Relaxed crystal structures

Na2CrO4 (Cmcm), relaxed in r2SCAN+U:
{"group": "Cmcm", "cell": {"a": 5.841, "b": 9.151, "c": 7.084}, "sites": [["Na", "4a", 0, 0, 0], ["Na", "4c", 0, 0.6862, 0.25], ["Cr", "4c", 0, 0.3543, 0.25], ["O", "8f", 0, 0.2506, 0.0629], ["O", "8g", 0.2296, 0.4596, 0.25]]}

Na2CrO4 (Fd-3m), relaxed in r2SCAN+U:
{"group": "Fd-3m", "origin": 2, "cell": {"a": 8.83}, "sites": [["Cr", "8a", 0.125, 0.125, 0.125], ["Na", "16d", 0.5, 0.5, 0.5], ["O", "32e", 0.2327, 0.2327, 0.2327]]}

Na2CrO3 (C2/m), relaxed in r2SCAN+U:
{"group": "C2/m", "cell": {"a": 5.267, "b": 8.987, "c": 5.622, "beta": 109.21}, "sites": [["Cr", "4g", 0.5, 0.1733, 0], ["Na", "2a", 0, 0, 0], ["Na", "2d", 0.5, 0, 0.5], ["Na", "4h", 0.5, 0.3446, 0.5], ["O", "8j", 0.7517, 0.1935, 0.7981], ["O", "4i", 0.6897, 0, 0.1992]]}

Na2CrO3 (Cmc21), relaxed in r2SCAN+U:
{"group": "Cmc2_1", "cell": {"a": 10.74, "b": 6.386, "c": 4.754}, "sites": [["Na", "8b", 0.166, 0.3401, 0], ["Cr", "4a", 0, 0.1616, 0.5376], ["O", "8b", 0.1361, 0.3014, 0.49], ["O", "4a", 0, 0.1097, 0.9231]]}

Na2CrO3 (C2/c), relaxed in r2SCAN+U:
{"group": "C2/c", "cell": {"a": 9.837, "b": 6.424, "c": 5.43, "beta": 117.03}, "sites": [["Na", "8f", 0.165, 0.5839, 0.5662], ["Cr", "4e", 0, 0.0784, 0.25], ["O", "4e", 0, 0.3496, 0.25], ["O", "8f", 0.1326, 0.058, 0.0545]]}

NaCaCrO3 (Fddd), relaxed in r2SCAN+U:
{"group": "Fddd", "origin": 2, "cell": {"a": 6.346, "b": 8.836, "c": 19.002}, "sites": [["Cr", "16g", 0.125, 0.125, 0.7076], ["Ca", "16g", 0.125, 0.125, 0.0449], ["Na", "16g", 0.125, 0.125, 0.8751], ["O", "16e", 0.8382, 0.125, 0.125], ["O", "32h", 0.6421, 0.3587, 0.0324]]}

NaLiCrO3 (Fddd), relaxed in r2SCAN+U:
{"group": "Fddd", "origin": 2, "cell": {"a": 6.199, "b": 8.461, "c": 17.247}, "sites": [["Cr", "16g", 0.125, 0.125, 0.7116], ["Na", "16g", 0.125, 0.125, 0.0475], ["Li", "16g", 0.125, 0.125, 0.8726], ["O", "16e", 0.8261, 0.125, 0.125], ["O", "32h", 0.6527, 0.3587, 0.0347]]}

Na3Cr4O12 (R3), relaxed in r2SCAN+U:
{"group": "R3", "cell": {"a": 9.689, "c": 9.438}, "sites": [["Cr", "3a", 0, 0, 0], ["Cr", "9b", 0.8113, 0.7062, 0.261], ["Na", "9b", 0.7562, 0.9695, 0.6337], ["O", "9b", 0.8992, 0.8142, 0.1188], ["O", "9b", 0.1117, 0.1892, 0.8807], ["O", "9b", 0.9357, 0.7671, 0.3918], ["O", "9b", 0.6504, 0.7084, 0.2992]]}

Na3Cr4O12 (C2), relaxed in r2SCAN+U:
{"group": "C2", "cell": {"a": 10.257, "b": 8.303, "c": 6.578, "beta": 102.26}, "sites": [["Cr", "2a", 0, 0, 0], ["Cr", "2b", 0, 0.1129, 0.5], ["Cr", "4c", 0.2534, 0.2843, 0.1259], ["Na", "2a", 0, 0.5941, 0], ["Na", "4c", 0.2454, 0.4471, 0.5737], ["O", "4c", 0.1343, 0.1656, 0.0018], ["O", "4c", 0.358, 0.3338, 0.967], ["O", "4c", 0.1852, 0.4436, 0.2017], ["O", "4c", 0.3384, 0.1879, 0.3223], ["O", "4c", 0.0283, -0.0044, 0.3048], ["O", "4c", 0.1286, 0.2226, 0.5787]]}

Na3Cr4O12 (P1), relaxed in r2SCAN+U:
{"group": "P1", "cell": {"a": 6.565, "b": 6.511, "c": 6.54, "alpha": 82.47, "beta": 99.81, "gamma": 88.86}, "sites": [["Cr", "1a", 0, 0, 0], ["Cr", "1a", 0.5118, 0.0761, 0.1054], ["Cr", "1a", 0.9532, 0.5336, 0.868], ["Cr", "1a", 0.0476, 0.142, 0.4882], ["Na", "1a", 0.4467, 0.6512, 0.8787], ["Na", "1a", 0.6234, 0.2127, 0.5935], ["Na", "1a", 0.8684, 0.6907, 0.4], ["O", "1a", 0.2983, 0.9571, 0.0087], ["O", "1a", 0.6917, 0.0318, 0.9594], ["O", "1a", 0.0155, 0.2972, 0.9874], ["O", "1a", 0.961, 0.6988, 0.0453], ["O", "1a", 0.043, 0.9824, 0.3051], ["O", "1a", 0.9578, 0.0165, 0.6939], ["O", "1a", 0.4691, 0.3203, 0.0989], ["O", "1a", 0.5954, 0.9696, 0.343], ["O", "1a", 0.7218, 0.5416, 0.7259], ["O", "1a", 0.1162, 0.6008, 0.7162], ["O", "1a", 0.8918, 0.34, 0.3989], ["O", "1a", 0.2768, 0.2141, 0.5598]]}
